Relaxed structures: I-4 Hg2GeSe4(001) on Pmc21 InGaN2(100) [wurtzite (11-20)]

2 cells of Hg2GeSe4(001) on 2 of InGaN2(100), with [100] along [010]; the film is strained by +2.1% and −4.9% in the plane and +2.2% along its normal. The learned potential PET-MAD placed the film on the substrate, for up to three pairs of terminations. DFT then relaxed up to 6 Å on each side of the interface, with the rest of the substrate held and the rest of the film rigid, and the same atoms of each slab alone.

The interface (28 Ga, 8 Ge, 16 Hg, 28 In, 56 N and 32 Se atoms), relaxed in r2SCAN+rVV10:
168
Lattice="0 5.8485 0 -10.8993 0 0 0 0 60.48" pbc="T T F"
N -9.008 2.066 7.813
N -3.558 2.066 7.813
N -6.283 3.784 7.809
N -0.834 3.784 7.809
Ga -10.81 2.215 8.136
Ga -5.36 2.215 8.136
Ga -8.083 3.635 8.135
Ga -2.634 3.635 8.135
In -8.194 0.974 9.448
In -2.745 0.974 9.448
In -5.47 4.876 9.446
In -0.02 4.876 9.446
N -6.027 1.088 9.553
N -0.578 1.088 9.553
N -8.751 4.763 9.553
N -3.301 4.763 9.553
Ga -10.889 2.002 11.226
Ga -5.44 2.002 11.226
N -8.943 2.067 11.175
N -3.494 2.067 11.175
Ga -8.164 3.847 11.225
N -6.217 3.783 11.173
Ga -2.714 3.847 11.225
N -0.767 3.783 11.173
In -8.173 1.012 12.861
In -2.724 1.012 12.861
N -6.003 1.078 12.861
N -0.553 1.078 12.861
In -10.898 4.837 12.861
N -8.728 4.771 12.861
In -5.449 4.837 12.861
N -3.278 4.771 12.861
Ga -10.892 1.987 14.531
Ga -5.442 1.987 14.531
N -8.948 2.085 14.531
N -3.499 2.085 14.531
N -6.223 3.763 14.531
N -0.774 3.763 14.531
Ga -8.167 3.862 14.531
Ga -2.717 3.862 14.531
In -8.173 1.012 16.202
In -2.724 1.012 16.202
N -6.003 1.078 16.202
N -0.553 1.078 16.202
In -10.898 4.837 16.202
N -8.728 4.771 16.202
In -5.449 4.837 16.202
N -3.278 4.771 16.202
Ga -10.892 1.987 17.872
Ga -5.442 1.987 17.872
N -8.948 2.085 17.872
N -3.499 2.085 17.872
N -6.223 3.763 17.872
N -0.774 3.763 17.872
Ga -8.167 3.862 17.872
Ga -2.717 3.862 17.872
In -8.173 1.012 19.543
In -2.724 1.012 19.543
N -6.003 1.078 19.543
N -0.553 1.078 19.543
In -10.898 4.837 19.543
N -8.728 4.771 19.543
In -5.449 4.837 19.543
N -3.278 4.771 19.543
Ga -10.892 1.987 21.213
Ga -5.442 1.987 21.213
N -8.948 2.085 21.213
N -3.499 2.085 21.213
N -6.223 3.763 21.213
N -0.774 3.763 21.213
Ga -8.167 3.862 21.213
Ga -2.717 3.862 21.213
In -8.173 1.012 22.884
In -2.724 1.012 22.884
N -6.003 1.078 22.884
N -0.553 1.078 22.884
In -10.898 4.837 22.884
N -8.728 4.771 22.884
In -5.449 4.837 22.884
N -3.278 4.771 22.884
Ga -10.892 1.987 24.554
Ga -5.442 1.987 24.554
N -8.948 2.085 24.554
N -3.499 2.085 24.554
N -6.223 3.763 24.554
N -0.774 3.763 24.554
Ga -8.167 3.862 24.554
Ga -2.717 3.862 24.554
In -8.191 1.003 26.23
In -2.733 1.013 26.246
N -6.013 1.098 26.213
N -0.566 1.06 26.176
N -8.738 4.763 26.204
N -3.276 4.761 26.207
In -5.439 4.858 26.204
In -0.019 4.818 26.254
Ga -5.461 2.053 27.837
Ga -0.011 1.942 27.859
N -8.961 2.093 27.9
N -0.804 3.712 27.934
N -6.224 3.831 27.921
Ga -8.182 3.869 27.898
Ga -2.75 3.855 27.92
N -3.52 2.061 27.977
N -0.484 0.968 29.427
N -6.198 1.166 29.431
In -2.552 0.89 29.533
N -8.716 4.705 29.528
N -3.336 4.783 29.489
In -5.389 5.04 29.473
In -8.355 0.916 29.559
In -10.816 4.762 29.564
Hg -5.69 2.474 31.035
Se -9.379 1.774 31.954
Se -6.42 4.765 32.136
Se -0.996 4.809 32.087
Se -3.459 1.462 32.185
Ge -10.261 0.049 33.376
Ge -4.736 5.786 33.517
Hg -7.657 2.596 33.711
Hg -1.788 2.972 33.747
Se -9.183 4.439 34.945
Se -0.266 1.431 35.127
Se -5.772 1.462 35.057
Se -3.744 4.318 35.072
Hg -7.511 5.812 36.485
Hg -2.056 5.828 36.467
Se -8.921 1.809 37.787
Se -3.472 1.809 37.787
Se -6.037 4.048 37.796
Se -0.587 4.048 37.796
Hg -10.201 0.009 39.303
Hg -4.751 0.009 39.303
Ge -7.484 2.929 39.314
Ge -2.034 2.929 39.314
Se -6.444 1.419 40.82
Se -0.994 1.419 40.82
Se -8.522 4.435 40.824
Se -3.072 4.435 40.824
Hg -10.205 2.922 42.246
Hg -4.755 2.922 42.246
Se -8.762 1.123 43.586
Se -3.312 1.123 43.586
Se -6.197 4.733 43.577
Se -0.747 4.733 43.577
Ge -10.209 0.005 45.104
Ge -4.759 0.005 45.104
Hg -7.476 2.933 45.093
Hg -2.026 2.933 45.093
Se -5.797 1.511 46.614
Se -0.347 1.511 46.614
Se -9.169 4.343 46.61
Se -3.719 4.343 46.61
Hg -7.48 5.847 48.036
Hg -2.03 5.847 48.036
Se -3.552 1.726 49.346
Se -8.857 1.886 49.35
Se -5.959 4.125 49.349
Se -0.653 3.969 49.36
Hg -10.202 0.007 50.624
Ge -7.294 2.921 50.876
Ge -2.223 2.929 50.878
Hg -4.752 0.005 51.12
Se -1.113 1.273 52.343
Se -8.399 4.58 52.342
Se -6.339 1.579 52.477
Se -3.183 4.264 52.483
Hg -10.203 2.924 52.651

The strained slab of I-4 Hg2GeSe4(001) alone (8 Ge, 16 Hg and 32 Se atoms), relaxed in r2SCAN+rVV10:
56
Lattice="0 5.8485 0 -10.8993 0 0 0 0 34.56" pbc="T T F"
Hg -4.746 2.905 6.882
Se -8.882 1.184 6.958
Se -0.624 4.617 6.957
Se -3.169 1.002 7.079
Se -6.329 4.802 7.083
Ge -10.2 5.823 8.447
Ge -4.746 5.826 8.598
Hg -7.826 2.768 8.658
Hg -1.653 3.028 8.662
Se -5.78 1.527 10.048
Se -3.717 4.266 10.04
Se -0.303 1.384 10.124
Se -9.198 4.405 10.116
Hg -7.432 5.839 11.495
Hg -2.067 5.782 11.499
Se -8.915 1.775 12.813
Se -3.465 1.775 12.813
Se -6.03 4.013 12.822
Se -0.581 4.013 12.822
Ge -7.477 2.895 14.34
Ge -2.027 2.895 14.34
Hg -10.194 5.823 14.329
Hg -4.744 5.823 14.329
Se -6.438 1.385 15.846
Se -0.988 1.385 15.846
Se -8.515 4.401 15.85
Se -3.065 4.401 15.85
Hg -10.198 2.888 17.272
Hg -4.749 2.888 17.272
Se -8.755 1.089 18.612
Se -3.305 1.089 18.612
Se -6.19 4.699 18.603
Se -0.74 4.699 18.603
Hg -7.469 2.899 20.119
Hg -2.019 2.899 20.119
Ge -10.202 5.819 20.13
Ge -4.752 5.819 20.13
Se -5.79 1.476 21.64
Se -0.341 1.476 21.64
Se -9.162 4.309 21.636
Se -3.713 4.309 21.636
Hg -7.473 5.812 23.062
Hg -2.024 5.812 23.062
Se -3.546 1.692 24.373
Se -8.85 1.852 24.376
Se -0.647 3.935 24.386
Se -5.953 4.091 24.375
Hg -10.196 5.822 25.65
Ge -7.287 2.887 25.902
Ge -2.216 2.895 25.904
Hg -4.745 5.82 26.146
Se -1.107 1.239 27.369
Se -8.392 4.546 27.368
Se -6.332 1.545 27.503
Se -3.177 4.229 27.509
Hg -10.196 2.889 27.678

The interface (28 Ga, 8 Ge, 16 Hg, 28 In, 56 N and 32 Se atoms), relaxed in r2SCAN+rVV10:
168
Lattice="0 5.8485 0 -10.8993 0 0 0 0 57.6" pbc="T T F"
N -6.009 1.085 6.543
N -0.559 1.085 6.543
N -8.734 4.765 6.544
N -3.285 4.765 6.544
In -10.787 4.96 6.649
In -5.337 4.96 6.649
In -8.06 0.889 6.652
In -2.61 0.889 6.652
Ga -10.898 1.978 8.161
Ga -5.448 1.978 8.161
N -8.953 2.096 8.153
N -3.503 2.096 8.153
N -6.228 3.754 8.151
N -0.779 3.754 8.151
Ga -8.172 3.872 8.16
Ga -2.723 3.872 8.16
In -8.17 1.014 9.86
In -2.72 1.014 9.86
N -5.995 1.08 9.859
N -0.546 1.08 9.859
In -10.895 4.834 9.86
N -8.721 4.769 9.86
In -5.446 4.834 9.86
N -3.271 4.769 9.86
Ga -10.892 1.987 11.52
Ga -5.442 1.987 11.52
N -8.948 2.085 11.52
N -3.499 2.085 11.52
N -6.223 3.763 11.52
N -0.774 3.763 11.52
Ga -8.167 3.862 11.52
Ga -2.717 3.862 11.52
In -8.173 1.012 13.191
In -2.724 1.012 13.191
N -6.003 1.078 13.191
N -0.553 1.078 13.191
In -10.898 4.837 13.191
N -8.728 4.771 13.191
In -5.449 4.837 13.191
N -3.278 4.771 13.191
Ga -10.892 1.987 14.861
Ga -5.442 1.987 14.861
N -8.948 2.085 14.861
N -3.499 2.085 14.861
N -6.223 3.763 14.861
N -0.774 3.763 14.861
Ga -8.167 3.862 14.861
Ga -2.717 3.862 14.861
In -8.173 1.012 16.532
In -2.724 1.012 16.532
N -6.003 1.078 16.532
N -0.553 1.078 16.532
In -10.898 4.837 16.532
N -8.728 4.771 16.532
In -5.449 4.837 16.532
N -3.278 4.771 16.532
Ga -10.892 1.987 18.202
Ga -5.442 1.987 18.202
N -8.948 2.085 18.202
N -3.499 2.085 18.202
N -6.223 3.763 18.202
N -0.774 3.763 18.202
Ga -8.167 3.862 18.202
Ga -2.717 3.862 18.202
In -8.173 1.012 19.873
In -2.724 1.012 19.873
N -6.003 1.078 19.873
N -0.553 1.078 19.873
In -10.898 4.837 19.873
N -8.728 4.771 19.873
In -5.449 4.837 19.873
N -3.278 4.771 19.873
Ga -10.892 1.987 21.544
Ga -5.442 1.987 21.544
N -8.948 2.085 21.544
N -3.499 2.085 21.544
N -6.223 3.763 21.544
N -0.774 3.763 21.544
Ga -8.167 3.862 21.544
Ga -2.717 3.862 21.544
In -8.173 1.012 23.214
In -2.724 1.012 23.214
N -6.003 1.078 23.214
N -0.553 1.078 23.214
In -10.898 4.837 23.214
N -8.728 4.771 23.214
In -5.449 4.837 23.214
N -3.278 4.771 23.214
Ga -10.894 1.997 24.864
Ga -5.433 2.012 24.853
N -8.947 2.066 24.893
N -3.492 2.063 24.902
Ga -8.184 3.844 24.868
N -6.232 3.779 24.887
Ga -2.708 3.841 24.864
N -0.769 3.774 24.887
N -6.042 1.144 26.54
N -0.563 1.079 26.527
N -3.301 4.747 26.543
N -8.743 4.751 26.535
In -5.45 4.927 26.501
In -8.209 0.98 26.613
In -2.723 0.971 26.623
In -0.012 4.862 26.603
Ga -10.803 2.123 28.039
Ga -5.365 2.205 28.017
Ga -2.626 3.647 28.032
Ga -8.206 3.714 28.099
N -0.791 3.773 28.208
N -6.288 3.888 28.191
N -8.951 2.013 28.275
N -3.546 2.029 28.253
Hg -5.647 5.275 29.733
Se -9.297 4.652 30.321
Se -0.958 1.772 30.467
Se -6.379 1.748 30.566
Se -3.347 4.301 30.619
Ge -10.205 2.89 31.69
Ge -4.655 2.764 31.906
Hg -7.643 5.432 32.182
Hg -1.657 5.834 32.175
Se -9.156 1.439 33.322
Se -3.691 1.293 33.474
Se -0.177 4.226 33.509
Se -5.725 4.269 33.458
Hg -1.989 2.801 34.836
Hg -7.458 2.763 34.868
Se -5.973 1.015 36.187
Se -0.523 1.015 36.187
Se -8.857 4.624 36.177
Se -3.408 4.624 36.177
Hg -10.137 2.824 37.694
Hg -4.687 2.824 37.694
Ge -7.42 5.745 37.704
Ge -1.97 5.745 37.704
Se -8.458 1.402 39.214
Se -3.008 1.402 39.214
Se -6.38 4.235 39.211
Se -0.93 4.235 39.211
Hg -10.141 5.738 40.636
Hg -4.691 5.738 40.636
Se -6.133 1.7 41.968
Se -0.683 1.7 41.968
Se -8.698 3.939 41.977
Se -3.248 3.939 41.977
Ge -10.145 2.82 43.494
Ge -4.695 2.82 43.494
Hg -7.412 5.749 43.484
Hg -1.962 5.749 43.484
Se -9.105 1.311 45.001
Se -3.655 1.311 45.001
Se -5.733 4.326 45.005
Se -0.283 4.326 45.005
Hg -7.416 2.814 46.426
Hg -1.966 2.814 46.426
Se -5.895 1.093 47.739
Se -3.488 4.542 47.737
Se -8.793 4.702 47.74
Se -0.59 0.936 47.751
Hg -10.138 2.823 49.015
Ge -7.23 5.737 49.267
Ge -2.159 5.745 49.268
Hg -4.688 2.821 49.51
Se -8.335 1.547 50.732
Se -1.049 4.088 50.733
Se -3.119 1.231 50.873
Se -6.275 4.394 50.868
Hg -10.139 5.739 51.042
